Relaxed point defects in Ba8Pd11 (R-3m)

Each is one defect in a periodic cell, named by the atoms that it adds and removes. Nearby atoms may have rearranged, and its site needn't be the most stable one. Unless it was free, the lattice is the bulk crystal's, which may come from another functional.

One interstitial H atom (Ba8HPd11, net moment 0.8 μB), relaxed in r2SCAN with the lattice free:
20
Lattice="2.7903 -4.8331 -0.0001 -0.0442 -9.6916 -0.049 -0.0522 22.5244 -18.5233" pbc="T T T"
Pd 1.347 10.4 -18.561
Pd 1.369 15.246 -18.536
Pd -0.026 17.663 -18.536
Ba -0.063 12.809 -16.808
Pd -0.03 19.271 -16.189
Ba -0.049 16.039 -15.643
Pd 2.703 6.349 -13.855
Pd 1.307 8.767 -13.855
Pd 1.335 13.615 -13.847
Ba 2.66 1.493 -12.31
Ba 2.641 7.925 -10.552
H 1.697 -2.286 -8.228
Ba 0.133 0.033 -7.944
Ba 0.19 6.511 -6.257
Pd 1.462 -5.643 -4.712
Pd 1.482 -0.795 -4.666
Pd 0.09 1.616 -4.666
Ba 0.04 -3.242 -2.911
Pd 0.032 -6.469 -2.359
Ba 0.058 -0.01 -1.72
